Relaxed surfaces of Ti4Sc7N12 (C2/m)

Miller indices refer to the conventional cell with roughly a = 10.8 Å, b = 6.2 Å, c = 7.6 Å, beta = 90.1°. A slab's termination, or an adsorbate's site, needn't be the most stable one. Unless it was free, the lattice is the bulk crystal's, which may come from another functional.

A (201) slab (36 N, 21 Sc and 12 Ti atoms), relaxed in r2SCAN with the first 23 atoms held:
69
Lattice="6.2083 0 0 3.1042 9.317 0 0 0 26.0516" pbc="T T F"
N 1.672 1.418 11.829
N 4.536 1.418 11.829
Ti 3.104 2.808 11.871
Sc 6.208 2.81 11.897
N 1.552 4.399 11.91
N 4.656 4.399 11.91
Sc 3.104 5.988 11.922
Ti 6.208 5.99 11.948
Sc 6.208 9.057 11.91
N 4.776 7.38 11.991
N 7.64 7.38 11.991
N 6.208 5.997 13.975
Sc 1.531 1.219 14.059
Sc 4.677 1.219 14.059
N 3.104 2.803 14.099
N 6.208 2.803 14.099
Sc 1.531 4.387 14.139
Sc 4.677 4.387 14.139
N 3.104 5.993 14.113
Ti 4.656 7.461 14.099
Ti 7.76 7.461 14.099
N 6.208 8.929 14.085
N 3.104 8.926 14.223
Sc 6.208 2.939 7.484
Sc 3.104 6.003 7.488
Sc 6.208 9.168 7.512
N 4.83 4.681 7.558
N 7.586 4.681 7.558
N 4.639 7.627 7.568
N 7.778 7.627 7.568
N 1.411 1.225 7.695
N 4.797 1.225 7.695
Ti 6.208 5.999 7.715
Ti 3.104 9.119 7.716
Ti 1.577 1.364 9.641
Ti 4.631 1.364 9.641
N 3.104 9.169 9.616
N 6.208 2.819 9.658
Sc 1.587 4.403 9.663
Sc 4.622 4.403 9.663
N 3.104 6.005 9.705
N 6.208 6.016 9.714
N 6.208 9.196 9.698
N 3.104 2.804 9.84
Sc 4.628 7.59 9.782
Sc 7.789 7.59 9.782
N 1.575 1.23 16.32
N 4.633 1.23 16.32
Ti 3.104 2.73 16.293
Sc 6.208 2.771 16.27
Sc 3.104 5.906 16.269
N 4.538 7.544 16.261
N 7.879 7.544 16.261
Ti 3.104 8.925 16.272
Sc 6.208 8.916 16.282
N 1.656 4.206 16.375
N 4.552 4.206 16.375
Ti 1.507 4.333 18.278
Ti 4.701 4.333 18.278
N 3.104 2.818 18.408
N 3.104 5.752 18.446
Sc 4.681 7.354 18.418
Sc 7.736 7.354 18.418
N 3.104 8.961 18.44
Sc 1.554 1.202 18.461
Sc 4.654 1.202 18.461
N 6.208 2.854 18.464
N 6.208 8.933 18.5
N 6.208 5.704 18.602

A (11-1) slab (36 N, 21 Sc and 12 Ti atoms), relaxed in r2SCAN with the first 23 atoms held:
69
Lattice="6.2448 0 0 3.098 9.2372 0 0 0 26.1092" pbc="T T F"
N 6.234 6.164 11.841
N 0.067 0.063 12.013
N 3.189 0.063 12.013
Sc 1.646 1.636 11.975
Sc 4.737 1.63 11.987
N 6.27 3.194 11.952
Sc 1.616 4.682 12.013
Ti 4.738 4.682 12.013
Sc 4.739 7.734 12.038
Sc 7.83 7.728 12.05
N 3.206 6.17 12.073
N 3.242 3.199 12.185
N 4.628 4.658 14.147
Ti 0.081 0.039 14.235
Sc 3.21 0.031 14.216
N 1.646 1.624 14.208
N 4.769 1.624 14.208
Ti 3.211 3.209 14.181
Sc 6.327 3.218 14.2
N 1.818 4.639 14.21
Ti 3.195 6.243 14.208
N 4.572 7.846 14.206
N 8.007 7.827 14.269
N 3.052 3.022 7.429
N 3.136 6.17 7.641
N 0.065 0.072 7.723
N 3.104 0.108 7.658
Sc 4.706 1.6 7.683
Sc 1.586 4.616 7.666
Sc 4.663 4.616 7.703
N 6.249 6.194 7.66
Sc 7.822 7.722 7.661
Sc 4.7 7.754 7.659
Ti 1.675 1.656 7.844
N 6.304 3.075 7.753
Ti 0.031 0.058 9.808
Sc 3.185 0.085 9.833
N 1.498 1.539 9.76
N 4.906 1.506 9.806
Ti 6.256 3.168 9.828
N 4.846 4.698 9.842
N 7.664 4.724 9.796
Sc 3.155 6.129 9.832
Ti 6.266 6.156 9.836
N 4.699 7.741 9.794
N 7.85 7.749 9.795
N 0.055 0.06 16.231
Sc 1.609 1.618 16.413
Sc 4.824 1.617 16.42
N 3.224 3.215 16.436
N 6.344 3.189 16.44
Sc 1.638 4.77 16.368
Sc 4.812 4.78 16.351
N 3.185 6.325 16.395
Sc 4.76 7.813 16.432
N 3.255 0.09 16.504
Ti 7.944 7.803 16.486
N 6.381 6.315 16.568
Ti 3.227 3.214 18.405
N 7.804 7.692 18.43
Ti 3.217 0.267 18.489
N 1.887 1.705 18.544
Ti 6.367 6.362 18.477
N 4.567 1.723 18.574
Sc 6.344 3.153 18.639
N 1.713 4.679 18.624
N 4.773 4.689 18.575
Sc 3.26 6.33 18.643
N 5.001 7.674 18.609
